Relaxed point defects in Hf4ZnCu7Si8 (P-42m)

Each is one defect in a periodic cell, named by the atoms that it adds and removes. Nearby atoms may have rearranged, and its site needn't be the most stable one. Unless it was free, the lattice is the bulk crystal's, which may come from another functional.

One interstitial H atom (Cu28HHf16Si32Zn4), relaxed in r2SCAN with the lattice free:
81
Lattice="0.0002 -10.517 0.002 -5.2471 -5.2564 -10.3321 21.0134 -0.0044 20.6538" pbc="T T T"
Si -3.907 -6.601 -8.859
Si -3.909 -11.861 -8.844
Cu -2.62 -13.151 -5.179
Cu -2.621 -10.505 -5.175
Cu 0.002 -7.883 -5.161
Cu 0.001 -5.258 -5.163
Si -1.292 -11.829 -3.775
Si 1.319 -14.458 -3.746
Si 1.32 -9.198 -3.748
Si -1.316 -6.571 -3.743
Hf 1.317 -11.817 -2.625
Hf -1.302 -9.212 -2.611
Hf 1.303 -6.56 -2.616
Hf -1.303 -3.952 -2.61
Si 1.344 -9.161 -1.483
Si 1.344 -3.913 -1.483
Cu 5.224 -13.18 0.011
Cu 2.616 -10.512 -0.01
Zn 5.223 -10.477 0.01
Cu 2.621 -7.88 0.002
Cu 5.245 -7.877 -0.006
Cu 2.619 -5.261 0.003
Zn 5.249 -5.253 -0.009
Cu 0 -2.634 0.001
Cu 2.622 -2.628 -0.01
Si 6.594 -11.863 1.503
Si 3.889 -9.16 1.493
Si 6.598 -6.604 1.466
Si 3.893 -3.917 1.489
Hf 6.546 -9.21 2.591
Hf 3.953 -6.559 2.616
Hf 6.547 -3.966 2.601
Hf 3.93 -1.302 2.607
Si 6.571 -6.577 3.734
Si 6.558 -11.833 3.755
Si 3.934 -9.208 3.755
Si 3.936 -3.934 3.752
Cu 10.503 -13.136 5.152
Cu 7.875 -10.518 5.163
Cu 10.502 -10.521 5.158
Cu 5.262 -7.891 5.157
Cu 7.875 -7.887 5.165
Cu 5.263 -5.255 5.155
Cu 7.876 -5.259 5.162
Cu 7.875 -2.627 5.16
Si 11.824 -14.442 6.558
Si 9.19 -11.833 6.583
Si 11.822 -9.205 6.561
Si 9.192 -6.572 6.572
Hf 11.836 -6.554 7.62
Hf 11.81 -11.809 7.702
Hf 9.204 -9.213 7.721
Hf 9.21 -3.957 7.726
Si 11.848 -9.181 8.829
Si 9.156 -6.604 8.841
Si 11.842 -3.872 8.82
Si 9.15 -1.344 8.846
H 11.927 -6.455 9.436
Zn 15.763 -15.768 10.322
Cu 13.134 -13.141 10.321
Cu 15.761 -13.147 10.329
Cu 13.132 -10.52 10.318
Zn 15.762 -10.517 10.326
Cu 13.159 -7.905 10.314
Cu 13.163 -5.231 10.29
Si 14.411 -9.175 11.811
Si 14.408 -3.912 11.809
Hf 17.054 -9.208 12.933
Hf 14.454 -6.56 12.922
Hf 17.051 -3.963 12.936
Hf 14.449 -1.305 12.931
Si 17.071 -11.832 14.074
Si 14.431 -9.198 14.073
Si 17.066 -6.572 14.062
Si 14.429 -3.949 14.073
Cu 15.747 -10.509 15.479
Cu 18.384 -7.877 15.483
Cu 18.382 -5.267 15.491
Cu 15.745 -2.639 15.472
Si 19.715 -1.352 19.141
Si 19.667 -6.607 19.175
